Relaxed point defects in BaGe2O5 (Cmce)

Each is one defect in a periodic cell, named by the atoms that it adds and removes. Nearby atoms may have rearranged, and its site needn't be the most stable one. Unless it was free, the lattice is the bulk crystal's, which may come from another functional.

Se in place of one Ge atom (Ba12Ge23O60Se, charge +2), relaxed in HSE06:
96
Lattice="-8.319 -4.937 0 8.319 -4.937 0 0 0 14.3591" pbc="T T T"
Ba 0.007 -8.248 1.031
Ba 2.806 -3.314 1.046
Ba -2.791 -3.314 1.051
O -4.131 -5.816 1.342
O -1.419 -5.822 1.314
O 1.434 -5.814 1.304
O 4.147 -5.824 1.349
O -2.734 -8.211 1.434
O 2.746 -8.211 1.431
O 0.008 -3.241 1.435
O -1.294 -0.853 1.46
O 1.311 -0.863 1.464
Ge 0.008 -4.953 1.964
Ge -5.532 -4.953 2.06
Ge 5.546 -4.953 2.06
Ge -2.734 -6.624 2.556
Ge 2.735 -6.623 2.553
Ge 0.003 -1.74 2.619
O -2.784 -4.982 3.385
O 2.776 -4.982 3.383
O -4.109 -7.427 3.501
O 4.087 -7.428 3.526
O -1.367 -7.345 3.596
O 1.343 -7.345 3.56
O -0.002 -0.016 3.647
O -0.003 -4.885 3.703
O -1.365 -2.395 3.676
O 1.348 -2.391 3.704
O -5.559 -5.016 3.807
O 5.556 -5.018 3.808
Ge 0.001 -6.506 4.475
Ge -2.899 -1.781 4.471
Ge 2.898 -1.777 4.475
Ge -2.771 -4.985 5.117
Ge 2.783 -4.986 5.115
Se 0.01 -0.019 5.274
O -2.788 -3.273 5.7
O 2.799 -3.275 5.7
O 0.009 -8.313 5.78
O -4.198 -5.874 5.791
O 4.211 -5.868 5.795
O -1.323 -5.825 5.794
O 1.337 -5.836 5.785
O -6.998 -5.701 5.937
O -1.294 -0.771 5.938
Ba 0.005 -3.36 6.089
Ba -5.506 -3.302 6.12
Ba 5.52 -3.305 6.114
Ba 0.009 -6.539 8.436
O -1.417 -8.975 8.521
O 1.436 -8.975 8.522
Ba -5.531 -6.55 8.451
Ba 5.551 -6.549 8.452
O -4.191 -4.045 8.515
O -1.339 -4.04 8.514
O 1.357 -4.041 8.513
O 4.21 -4.045 8.515
O -2.762 -6.6 8.613
O 2.781 -6.6 8.613
O 0.01 -1.663 8.617
Ge 0.01 -9.834 9.201
Ge -2.762 -4.898 9.196
Ge 2.782 -4.898 9.195
Ge -2.76 -8.178 9.788
Ge 2.781 -8.178 9.788
Ge 0.01 -3.238 9.785
O -5.534 -4.888 10.598
O 0.011 -4.887 10.59
O 5.556 -4.887 10.597
O -1.375 -7.445 10.764
O 1.397 -7.445 10.765
O -4.143 -2.508 10.756
O -1.377 -2.508 10.763
O 1.399 -2.508 10.762
O 4.165 -2.508 10.756
O 0.011 -9.83 10.937
O -2.761 -4.892 10.933
O 2.783 -4.892 10.932
Ge 0.01 -8.181 11.744
Ge -2.762 -3.244 11.745
Ge 2.782 -3.245 11.744
Ge -5.536 -4.898 12.336
Ge 0.01 -4.899 12.328
Ge 5.556 -4.898 12.335
O 0.01 -6.602 12.908
O -2.759 -1.663 12.915
O 2.779 -1.663 12.914
O -1.335 -8.98 13.01
O 1.355 -8.981 13.011
O -4.108 -4.036 13.005
O -1.415 -4.04 13.007
O 1.435 -4.039 13.005
O 4.128 -4.037 13.005
Ba -2.764 -6.543 13.133
Ba 2.784 -6.544 13.133
Ba 0.009 -1.611 13.144

Se in place of one Ge atom (Ba12Ge23O60Se, charge +1, atomic moments summing to 0.9 μB), loosely relaxed in HSE06:
96
Lattice="-8.319 -4.937 0 8.319 -4.937 0 0 0 14.3591" pbc="T T T"
Ba -0.02 -8.253 1.081
Ba -2.801 -3.326 1.069
Ba 2.772 -3.315 1.119
O -4.152 -5.818 1.344
O -1.444 -5.821 1.308
O 1.409 -5.824 1.313
O 4.127 -5.839 1.33
O -2.778 -8.215 1.436
O 2.733 -8.218 1.42
O -0.027 -3.26 1.429
O -1.326 -0.871 1.421
O 1.298 -0.86 1.415
Ge -0.02 -4.967 1.988
Ge 5.526 -4.966 2.039
Ge -5.559 -4.961 2.059
Ge -2.772 -6.616 2.578
Ge 2.72 -6.64 2.557
Ge -0.006 -1.735 2.615
O -2.791 -4.957 3.379
O 2.79 -5.001 3.378
O -4.147 -7.381 3.543
O 4.089 -7.434 3.518
O 1.35 -7.363 3.566
O -1.39 -7.328 3.564
O -1.38 -2.419 3.648
O 1.382 -2.429 3.592
O -0.044 -0.044 3.577
O 0.004 -4.932 3.724
O -5.593 -4.995 3.802
O 5.54 -5.026 3.786
Ge -0.004 -6.563 4.529
Ge -2.889 -1.784 4.457
Ge 2.827 -1.744 4.549
Ge -2.759 -4.962 5.116
Ge 2.814 -4.995 5.114
Se -8.106 -4.88 5.231
O 2.842 -3.312 5.703
O -2.778 -3.243 5.702
O -0.087 -8.053 5.771
O 4.252 -5.886 5.792
O -4.159 -5.832 5.808
O -1.324 -5.777 5.804
O 1.383 -5.816 5.8
O 1.527 -1.102 5.89
O -1.113 -0.692 5.906
Ba 0.021 -3.351 6.039
Ba 5.561 -3.315 6.033
Ba -5.502 -3.302 6.092
Ba -5.525 -6.563 8.393
Ba 0.005 -6.536 8.367
Ba 5.563 -6.543 8.406
O -1.419 -8.975 8.532
O 1.432 -8.985 8.5
O 4.212 -4.052 8.521
O -4.19 -4.039 8.516
O -1.342 -4.036 8.519
O 1.356 -4.042 8.523
O -2.762 -6.6 8.619
O 2.785 -6.601 8.611
O 0.008 -1.665 8.625
Ge 0.01 -9.836 9.197
Ge -2.763 -4.898 9.196
Ge 2.781 -4.9 9.199
Ge -2.761 -8.18 9.786
Ge 2.782 -8.176 9.779
Ge 0.01 -3.239 9.784
O -5.54 -4.889 10.585
O 0.005 -4.89 10.589
O 5.554 -4.893 10.597
O 1.391 -7.448 10.749
O -1.382 -7.444 10.77
O -4.148 -2.506 10.753
O -1.378 -2.508 10.765
O 1.394 -2.51 10.768
O 4.166 -2.513 10.764
O 0.011 -9.829 10.935
O -2.769 -4.892 10.934
O 2.778 -4.897 10.937
Ge 0.007 -8.178 11.739
Ge -2.766 -3.242 11.739
Ge 2.779 -3.245 11.745
Ge -5.544 -4.898 12.323
Ge 0.004 -4.899 12.326
Ge 5.549 -4.898 12.334
O 0.007 -6.602 12.905
O -2.767 -1.664 12.911
O 2.775 -1.66 12.909
O -1.342 -8.983 13.009
O 1.35 -8.976 13
O -4.117 -4.038 12.997
O -1.422 -4.041 13.002
O 1.428 -4.04 13.006
O 4.121 -4.04 13.007
Ba -2.771 -6.548 13.154
Ba 2.773 -6.544 13.157
Ba 0.006 -1.61 13.165

Se in place of one Ge atom (Ba12Ge23O60Se), loosely relaxed in HSE06:
96
Lattice="-8.319 -4.937 0 8.319 -4.937 0 0 0 14.3591" pbc="T T T"
Ba 0 -8.214 1.107
Ba -2.76 -3.286 1.142
Ba 2.761 -3.287 1.141
O -4.152 -5.799 1.318
O -1.43 -5.786 1.283
O 1.431 -5.787 1.283
O 4.153 -5.797 1.317
O -2.787 -8.185 1.404
O 2.788 -8.185 1.403
O 0.001 -3.219 1.43
O -1.278 -0.774 1.497
O 1.279 -0.775 1.497
Ge 0 -4.933 1.966
Ge -5.529 -4.918 2.066
Ge 5.529 -4.918 2.067
Ge 2.772 -6.605 2.55
Ge -2.772 -6.605 2.55
Ge 0 -1.669 2.711
O -2.789 -4.967 3.366
O 2.79 -4.967 3.366
O -4.147 -7.364 3.53
O 4.149 -7.364 3.527
O -1.378 -7.348 3.492
O 1.379 -7.348 3.492
O -1.403 -2.451 3.578
O 1.403 -2.45 3.579
O 0.001 -4.971 3.704
O -5.532 -4.987 3.799
O 5.532 -4.987 3.8
O -0.001 -0.124 3.939
Ge 0.001 -6.618 4.506
Ge -2.809 -1.742 4.559
Ge 2.81 -1.742 4.559
Ge -2.805 -4.99 5.108
Ge 2.805 -4.989 5.108
Se -0.001 -0.113 5.63
O 0.003 -8.001 5.716
O -2.851 -3.316 5.701
O 2.848 -3.315 5.7
O -4.186 -5.883 5.812
O 4.183 -5.885 5.812
O -1.37 -5.796 5.776
O 1.371 -5.799 5.776
O -1.542 -1.099 5.869
O 1.539 -1.093 5.869
Ba -0.001 -3.446 5.99
Ba -5.564 -3.309 5.969
Ba 5.566 -3.307 5.968
Ba -5.529 -6.569 8.339
Ba 0 -6.563 8.272
Ba 5.529 -6.571 8.338
O -1.425 -8.996 8.504
O 1.426 -8.997 8.503
O -4.2 -4.054 8.515
O -1.346 -4.053 8.507
O 1.346 -4.052 8.507
O 4.2 -4.056 8.514
O -2.767 -6.611 8.611
O 2.767 -6.611 8.611
O 0.001 -1.672 8.607
Ge 0.001 -9.847 9.195
Ge -2.768 -4.91 9.19
Ge 2.769 -4.91 9.189
Ge -2.774 -8.189 9.768
Ge 2.774 -8.19 9.768
Ge 0 -3.251 9.768
O -5.549 -4.901 10.582
O 0 -4.903 10.573
O 5.549 -4.901 10.582
O 1.387 -7.46 10.748
O -1.387 -2.517 10.75
O -1.388 -7.46 10.751
O -4.162 -2.518 10.76
O 1.385 -2.518 10.752
O 4.161 -2.518 10.757
O 0 -9.839 10.934
O -2.771 -4.899 10.929
O 2.771 -4.899 10.928
Ge 0.001 -8.182 11.729
Ge -2.77 -3.246 11.734
Ge 2.77 -3.246 11.735
Ge -5.544 -4.896 12.319
Ge 0.001 -4.898 12.31
Ge 5.546 -4.896 12.319
O 0 -6.602 12.892
O -2.762 -1.66 12.906
O 2.763 -1.66 12.906
O -1.345 -8.984 13.003
O 1.346 -8.983 13.002
O -4.116 -4.041 12.996
O -1.422 -4.038 12.994
O 1.423 -4.039 12.995
O 4.117 -4.04 12.995
Ba -2.776 -6.541 13.166
Ba 2.777 -6.541 13.166
Ba 0 -1.613 13.194

As in place of one Ge atom (AsBa12Ge23O60, charge -1), loosely relaxed in r2SCAN:
96
Lattice="-8.319 -4.937 0 8.319 -4.937 0 0 0 14.3591" pbc="T T T"
Ba -0.005 -8.254 1.033
Ba -2.783 -3.321 1.109
Ba 2.768 -3.319 1.109
O -4.129 -5.828 1.341
O 4.116 -5.829 1.342
O -1.453 -5.833 1.379
O 1.44 -5.831 1.38
O -0.008 -3.28 1.445
O -1.348 -0.914 1.355
O 1.334 -0.915 1.356
O -2.781 -8.198 1.457
O 2.769 -8.198 1.458
Ge -5.562 -4.971 2.021
Ge -0.007 -4.981 2.032
Ge 5.548 -4.97 2.021
Ge -2.781 -6.626 2.615
Ge 2.766 -6.627 2.616
Ge -0.007 -1.698 2.606
O -2.792 -4.967 3.428
O 2.775 -4.968 3.429
O -0.009 -0.032 3.408
O -4.17 -7.366 3.602
O -1.404 -7.369 3.617
O 1.386 -7.369 3.615
O 4.152 -7.366 3.606
O -1.387 -2.436 3.607
O 1.369 -2.437 3.61
O -5.561 -4.976 3.769
O -0.009 -4.977 3.781
O 5.544 -4.976 3.769
Ge -0.008 -6.636 4.579
Ge -2.777 -1.694 4.578
Ge 2.761 -1.694 4.578
Ge -0.008 -0.036 5.15
Ge -2.783 -4.974 5.169
Ge 2.767 -4.974 5.17
O -0.009 -8.209 5.755
O -2.779 -3.269 5.76
O 2.764 -3.269 5.76
O -1.432 -0.896 5.846
O 1.417 -0.895 5.847
O -4.215 -5.83 5.852
O -1.354 -5.831 5.858
O 1.339 -5.832 5.858
O 4.2 -5.829 5.852
Ba -5.553 -3.325 6.012
Ba -0.007 -3.332 6.031
Ba 5.537 -3.325 6.011
Ba -0.008 -6.565 8.297
Ba -2.775 -1.65 8.33
Ba 2.76 -1.648 8.33
O -2.807 -6.625 8.549
O 2.795 -6.625 8.548
O -6.886 -4.098 8.454
O -4.198 -4.079 8.488
O -1.339 -4.093 8.514
O 1.325 -4.092 8.515
O 4.183 -4.08 8.485
O 6.871 -4.098 8.456
O -0.008 -1.718 8.564
Ge -0.007 -0.007 9.121
Ge -2.773 -4.944 9.197
Ge 2.76 -4.945 9.196
Ge -5.513 -3.288 9.733
Ge 5.496 -3.289 9.731
Ge -0.007 -3.273 9.793
O -1.406 -7.449 10.619
O 1.387 -7.447 10.614
O -5.547 -4.912 10.597
O 5.528 -4.913 10.594
O -0.009 -4.879 10.686
O -4.166 -2.529 10.731
O -1.407 -2.492 10.722
O 1.389 -2.492 10.725
O 4.147 -2.529 10.725
O -0.009 -9.821 10.873
O -2.763 -4.913 10.938
O 2.746 -4.913 10.938
As -0.01 -8.148 11.641
Ge -2.776 -3.236 11.754
Ge 2.761 -3.235 11.753
Ge -5.452 -4.942 12.357
Ge 5.436 -4.942 12.354
Ge -0.006 -4.752 12.449
O 5.441 -6.642 12.903
O 2.863 -1.705 12.904
O -4.031 -4.062 13.009
O 4.019 -4.06 13.007
O -1.458 -3.878 13.032
O 1.447 -3.88 13.033
Ba -2.685 -6.592 13.198
Ba 2.669 -6.595 13.196
O -6.772 -4.181 13.212
O 6.762 -4.183 13.203
Ba -0.004 -1.488 13.196
O -0.005 -6.255 13.306

As in place of one Ge atom (AsBa12Ge23O60, atomic moments summing to 0.9 μB), loosely relaxed in r2SCAN:
96
Lattice="-8.319 -4.937 0 8.319 -4.937 0 0 0 14.3591" pbc="T T T"
Ba -0.008 -8.268 1.117
Ba -2.784 -3.319 1.14
Ba 2.769 -3.319 1.14
O -4.125 -5.83 1.336
O -1.439 -5.832 1.345
O 1.423 -5.831 1.345
O 4.11 -5.83 1.335
O -1.353 -0.903 1.342
O 1.337 -0.902 1.342
O -2.782 -8.204 1.441
O 2.766 -8.203 1.441
O -0.008 -3.271 1.438
Ge -5.555 -4.972 2.023
Ge -0.008 -4.974 2.027
Ge 5.539 -4.972 2.022
Ge -2.783 -6.63 2.605
Ge 2.766 -6.63 2.605
Ge -0.009 -1.695 2.606
O -2.783 -4.971 3.414
O 2.766 -4.971 3.414
O -0.009 -0.033 3.41
O -4.167 -7.366 3.596
O -1.396 -7.367 3.593
O 1.38 -7.367 3.594
O 4.151 -7.366 3.595
O -1.391 -2.432 3.598
O 1.375 -2.431 3.597
O -5.555 -4.973 3.769
O -0.009 -4.974 3.773
O 5.538 -4.974 3.769
Ge -0.009 -6.634 4.573
Ge -2.78 -1.694 4.576
Ge 2.763 -1.694 4.576
Ge -2.783 -4.972 5.157
Ge 2.766 -4.972 5.157
Ge -0.009 -0.036 5.152
O -0.009 -8.206 5.749
O 2.765 -3.269 5.75
O -4.209 -5.831 5.85
O -1.355 -5.833 5.847
O 1.339 -5.832 5.848
O 4.194 -5.832 5.849
O -2.781 -3.269 5.75
O -1.434 -0.894 5.849
O 1.418 -0.894 5.848
Ba -5.554 -3.326 6.008
Ba -0.008 -3.324 6.017
Ba 5.537 -3.327 6.008
Ba -5.552 -6.569 8.319
Ba 5.538 -6.57 8.319
Ba -0.007 -6.545 8.281
O -1.441 -8.992 8.492
O 1.427 -8.992 8.492
O -4.201 -4.062 8.507
O -1.35 -4.062 8.509
O 1.335 -4.061 8.509
O 4.187 -4.063 8.505
O -2.778 -6.621 8.606
O 2.764 -6.621 8.606
O -0.007 -1.683 8.59
Ge -0.007 -9.852 9.15
Ge -2.772 -4.92 9.209
Ge 2.758 -4.92 9.208
Ge 2.793 -8.211 9.759
Ge -0.007 -3.251 9.783
Ge 5.512 -3.274 9.757
O -5.559 -4.913 10.592
O -0.008 -4.892 10.614
O 5.543 -4.912 10.591
O -1.373 -7.458 10.723
O 1.357 -7.458 10.721
O -1.402 -2.502 10.749
O -4.179 -2.524 10.767
O 1.386 -2.503 10.751
O 4.162 -2.525 10.763
O -0.007 -9.822 10.91
O -2.771 -4.912 10.951
O 2.756 -4.912 10.951
As -0.007 -8.182 11.688
Ge -2.777 -3.245 11.763
Ge 2.763 -3.245 11.763
Ge -5.488 -4.936 12.344
Ge 5.475 -4.936 12.343
Ge -0.006 -4.821 12.366
O -2.822 -1.696 12.921
O 2.809 -1.697 12.921
O -0.006 -6.459 13.038
O -4.077 -4.061 13.027
O 4.063 -4.06 13.025
O -1.444 -3.972 13.031
O 1.431 -3.973 13.032
O -6.878 -4.118 13.093
O 6.866 -4.119 13.092
Ba -2.743 -6.577 13.229
Ba 2.73 -6.576 13.229
Ba -0.007 -1.56 13.228

As in place of one Ge atom (AsBa32Ge63O160, charge +1), relaxed in r2SCAN:
256
Lattice="-11.092 9.8739 0 -11.092 -9.8739 0 0 9.8739 14.3591" pbc="T T T"
Ba -11.092 -8.266 1.143
Ba -13.868 -3.331 1.156
Ba -8.317 -3.331 1.156
Ba -16.644 1.61 1.155
Ba -11.092 1.612 1.197
Ba -5.54 1.61 1.156
Ba -13.868 6.551 1.155
Ba -8.317 6.551 1.156
O -12.52 -5.835 1.332
O -9.665 -5.835 1.332
O -17.985 -0.898 1.335
O -15.294 -0.899 1.334
O -12.44 -0.893 1.33
O -9.745 -0.893 1.329
O -6.891 -0.899 1.334
O -4.199 -0.897 1.335
O -18.064 4.039 1.333
O -15.212 4.039 1.339
O -12.517 4.039 1.333
O -9.668 4.039 1.333
O -6.973 4.039 1.338
O -4.12 4.039 1.333
O -12.438 8.975 1.337
O -9.746 8.975 1.337
O -16.638 -3.272 1.434
O -11.092 -3.27 1.431
O -5.546 -3.272 1.435
O -19.411 1.665 1.434
O -13.864 1.663 1.43
O -8.32 1.663 1.43
O -2.773 1.665 1.434
O -11.092 6.603 1.436
Ge -11.092 -4.976 2.021
Ge -19.412 -0.037 2.026
Ge -13.869 -0.039 2.026
Ge -8.316 -0.039 2.026
Ge -2.773 -0.037 2.026
Ge -16.64 4.9 2.028
Ge -11.092 4.901 2.028
Ge -5.545 4.9 2.027
Ge -16.641 -1.699 2.603
Ge -11.092 -1.699 2.603
Ge -5.543 -1.699 2.603
Ge -19.41 3.239 2.6
Ge -13.866 3.239 2.606
Ge -8.318 3.239 2.606
Ge -2.774 3.239 2.6
Ge -11.092 8.178 2.604
O -13.865 -4.974 3.405
O -8.319 -4.974 3.405
O -16.638 -0.038 3.408
O -11.092 -0.039 3.408
O -5.547 -0.038 3.408
O -13.864 4.899 3.408
O -8.32 4.899 3.408
O -11.092 9.839 3.408
O -15.251 -2.432 3.588
O -12.48 -2.433 3.586
O -9.704 -2.433 3.586
O -6.933 -2.432 3.588
O -20.797 2.503 3.586
O -18.024 2.504 3.589
O -15.252 2.503 3.589
O -12.476 2.504 3.588
O -9.708 2.504 3.588
O -6.932 2.503 3.589
O -4.16 2.504 3.589
O -1.388 2.503 3.586
O -15.251 7.439 3.59
O -12.478 7.441 3.592
O -9.706 7.441 3.592
O -6.933 7.439 3.59
O -11.092 -4.972 3.766
O -13.865 -0.035 3.77
O -8.319 -0.035 3.77
O -16.638 4.9 3.772
O -11.092 4.902 3.772
O -5.547 4.9 3.772
O -13.865 9.837 3.771
O -8.319 9.837 3.771
Ge -11.092 -6.634 4.567
Ge -13.866 -1.696 4.575
Ge -8.319 -1.696 4.575
Ge -16.638 3.239 4.576
Ge -11.092 3.242 4.579
Ge -5.546 3.24 4.576
Ge -13.867 8.176 4.575
Ge -8.318 8.176 4.575
Ge -19.41 4.901 5.149
Ge -2.775 4.901 5.149
Ge -16.637 -0.037 5.152
Ge -11.092 -0.036 5.153
Ge -5.547 -0.037 5.152
Ge -13.866 4.9 5.153
Ge -8.318 4.9 5.153
Ge -11.092 9.835 5.151
O -13.865 -3.271 5.742
O -8.319 -3.271 5.742
O -16.638 1.665 5.745
O -11.092 1.666 5.744
O -5.547 1.665 5.745
O -13.865 6.603 5.747
O -8.319 6.603 5.747
O -11.092 11.539 5.741
O -15.211 -0.898 5.843
O -12.519 -0.897 5.843
O -9.666 -0.898 5.843
O -6.974 -0.898 5.843
O -20.837 4.04 5.838
O -17.986 4.039 5.846
O -15.292 4.038 5.844
O -12.439 4.039 5.843
O -9.745 4.039 5.843
O -6.892 4.038 5.844
O -4.198 4.04 5.846
O -1.347 4.04 5.838
O -15.212 8.976 5.844
O -12.518 8.977 5.847
O -9.666 8.976 5.847
O -6.972 8.976 5.845
Ba -11.092 -3.322 6.02
Ba -13.865 1.611 6.033
Ba -8.319 1.611 6.033
Ba -16.637 6.547 6.027
Ba -11.092 6.542 6.024
Ba -5.547 6.547 6.027
Ba -13.87 11.484 6.008
Ba -8.314 11.484 6.008
Ba -13.865 -1.619 8.325
Ba -8.32 -1.619 8.325
Ba -16.635 3.322 8.321
Ba -11.092 3.317 8.328
Ba -5.549 3.322 8.321
Ba -13.87 8.247 8.314
Ba -8.314 8.247 8.314
Ba -11.092 13.213 8.26
O -15.215 0.888 8.515
O -12.519 0.887 8.518
O -9.665 0.886 8.517
O -6.97 0.888 8.515
O -20.835 5.826 8.515
O -17.987 5.819 8.519
O -15.291 5.827 8.516
O -12.438 5.834 8.522
O -9.746 5.834 8.522
O -6.893 5.827 8.516
O -4.198 5.819 8.519
O -1.349 5.826 8.514
O -15.211 10.763 8.518
O -12.518 10.786 8.516
O -9.666 10.785 8.515
O -6.973 10.764 8.519
O -11.092 -1.677 8.62
O -13.866 3.263 8.617
O -8.318 3.263 8.616
O -16.638 8.199 8.617
O -11.092 8.216 8.623
O -5.546 8.199 8.617
O -13.842 13.131 8.64
O -8.342 13.131 8.639
Ge -11.092 0.027 9.209
Ge -19.414 4.969 9.217
Ge -13.865 4.965 9.209
Ge -8.319 4.965 9.208
Ge -2.77 4.969 9.217
Ge -16.641 9.9 9.21
Ge -11.092 9.916 9.178
Ge -5.543 9.9 9.21
Ge -13.866 1.687 9.784
Ge -8.318 1.687 9.784
Ge -16.634 6.625 9.786
Ge -11.092 6.623 9.791
Ge -5.551 6.625 9.786
Ge -13.879 11.554 9.762
Ge -8.306 11.554 9.762
Ge -11.092 16.496 9.78
O -13.877 0.025 10.588
O -8.308 0.025 10.588
O -16.637 4.963 10.588
O -11.092 4.962 10.59
O -5.548 4.963 10.588
O -13.827 9.905 10.575
O -8.359 9.905 10.575
O -11.092 14.82 10.571
O -15.263 2.423 10.763
O -12.481 2.42 10.773
O -9.704 2.42 10.773
O -6.923 2.423 10.763
O -20.8 7.347 10.777
O -1.385 7.347 10.777
O -18.022 7.356 10.771
O -15.245 7.364 10.772
O -12.472 7.37 10.777
O -9.713 7.37 10.777
O -6.939 7.365 10.771
O -4.163 7.356 10.772
O -15.223 12.295 10.784
O -12.427 12.279 10.79
O -9.76 12.279 10.786
O -6.963 12.295 10.785
O -11.093 9.947 10.946
O -11.092 0.023 10.953
O -13.862 4.964 10.953
O -8.323 4.964 10.953
O -16.611 9.905 10.955
O -5.575 9.905 10.955
O -13.86 14.829 10.96
O -8.325 14.829 10.96
As -11.092 11.559 11.738
Ge -11.092 1.683 11.757
Ge -19.406 6.621 11.759
Ge -13.86 6.623 11.754
Ge -8.324 6.623 11.754
Ge -2.778 6.621 11.759
Ge -16.635 11.566 11.756
Ge -5.549 11.566 11.756
Ge -16.636 4.968 12.331
Ge -11.092 4.96 12.334
Ge -5.548 4.968 12.331
Ge -19.409 9.897 12.333
Ge -13.868 9.9 12.315
Ge -8.316 9.9 12.314
Ge -2.775 9.897 12.333
Ge -11.092 14.834 12.31
O -11.092 3.259 12.926
O -19.413 8.193 12.926
O -13.853 8.214 12.925
O -8.331 8.214 12.925
O -2.771 8.193 12.926
O -16.635 13.136 12.922
O -11.092 13.089 12.885
O -5.549 13.136 12.922
O -12.442 0.884 13.026
O -9.742 0.884 13.026
O -18.064 5.823 13.028
O -15.209 5.829 13.023
O -12.518 5.825 13.025
O -9.666 5.825 13.025
O -6.975 5.83 13.023
O -4.12 5.823 13.028
O -17.976 10.757 13.02
O -15.267 10.767 13.029
O -12.397 10.785 12.972
O -9.787 10.786 12.97
O -6.917 10.766 13.029
O -4.208 10.757 13.02
O -12.512 15.673 13.026
O -9.672 15.673 13.027
Ba -13.866 3.313 13.214
Ba -8.318 3.313 13.214
Ba -11.092 8.222 13.249
Ba -16.639 8.252 13.22
Ba -5.546 8.252 13.221
Ba -11.092 18.125 13.215
Ba -13.885 13.205 13.252
Ba -8.299 13.206 13.252

As in place of one Ge atom (AsBa12Ge23O60, charge +1), loosely relaxed in HSE06:
96
Lattice="-8.319 -4.937 0 8.319 -4.937 0 0 0 14.3591" pbc="T T T"
Ba 0 -8.256 1.234
Ba -2.772 -3.329 1.204
Ba 2.774 -3.329 1.204
O -4.119 -5.836 1.343
O -1.424 -5.833 1.338
O 1.426 -5.834 1.339
O 4.121 -5.835 1.342
O -1.345 -0.892 1.338
O 1.346 -0.891 1.337
O -2.77 -8.215 1.439
O 2.771 -8.215 1.438
O 0.001 -3.274 1.441
Ge -5.544 -4.978 2.025
Ge 0.001 -4.977 2.023
Ge 5.546 -4.979 2.025
Ge -2.773 -6.634 2.608
Ge 2.774 -6.634 2.608
Ge 0.001 -1.698 2.61
O -2.771 -4.984 3.413
O 2.773 -4.984 3.414
O 0.001 -0.047 3.415
O -4.158 -7.365 3.589
O -1.385 -7.365 3.585
O 1.388 -7.365 3.588
O 4.161 -7.365 3.586
O -1.388 -2.426 3.587
O 1.391 -2.426 3.583
O -5.544 -4.983 3.763
O 0.001 -4.981 3.761
O 5.545 -4.983 3.763
Ge 0 -6.632 4.566
Ge -2.773 -1.697 4.57
Ge 2.774 -1.697 4.57
Ge -2.773 -4.976 5.151
Ge 2.774 -4.976 5.151
Ge 0 -0.042 5.153
O 0.001 -8.212 5.733
O -2.772 -3.275 5.734
O 2.773 -3.275 5.734
O -4.197 -5.834 5.836
O -1.345 -5.833 5.832
O 1.347 -5.832 5.833
O 4.198 -5.835 5.835
O -1.427 -0.893 5.838
O 1.428 -0.895 5.836
Ba -5.543 -3.329 5.977
Ba 0 -3.316 5.978
Ba 5.544 -3.328 5.976
Ba -5.542 -6.55 8.303
Ba 5.544 -6.551 8.303
Ba 0.001 -6.534 8.259
O -1.426 -8.955 8.529
O 1.427 -8.959 8.526
O -4.194 -4.042 8.535
O -1.346 -4.035 8.531
O 1.348 -4.033 8.532
O 4.196 -4.043 8.533
O 0.001 -1.646 8.643
O -2.75 -6.603 8.655
O 2.751 -6.603 8.655
Ge 0.001 -9.817 9.182
Ge -2.765 -4.894 9.219
Ge 2.767 -4.894 9.219
Ge -2.784 -8.186 9.77
Ge 2.784 -8.186 9.771
Ge 0 -3.242 9.791
O -5.578 -4.893 10.581
O 0 -4.91 10.578
O 5.577 -4.894 10.581
O -1.336 -7.468 10.8
O 1.33 -7.469 10.79
O -4.187 -2.517 10.793
O -1.387 -2.517 10.779
O 1.385 -2.516 10.783
O 4.183 -2.517 10.788
O -0.001 -9.786 10.945
O -2.786 -4.898 10.957
O 2.786 -4.898 10.957
As 0.001 -8.184 11.74
Ge -2.776 -3.243 11.753
Ge 2.777 -3.243 11.753
Ge -5.547 -4.901 12.315
Ge 0.001 -4.908 12.312
Ge 5.55 -4.902 12.314
O 0.002 -6.653 12.876
O -2.759 -1.655 12.913
O 2.761 -1.655 12.913
O -1.299 -8.959 12.965
O 1.302 -8.957 12.963
O -1.424 -4.071 13.012
O 1.426 -4.072 13.014
O -4.144 -4.042 13.019
O 4.146 -4.04 13.017
Ba 0.001 -1.661 13.249
Ba -2.795 -6.536 13.259
Ba 2.798 -6.536 13.26
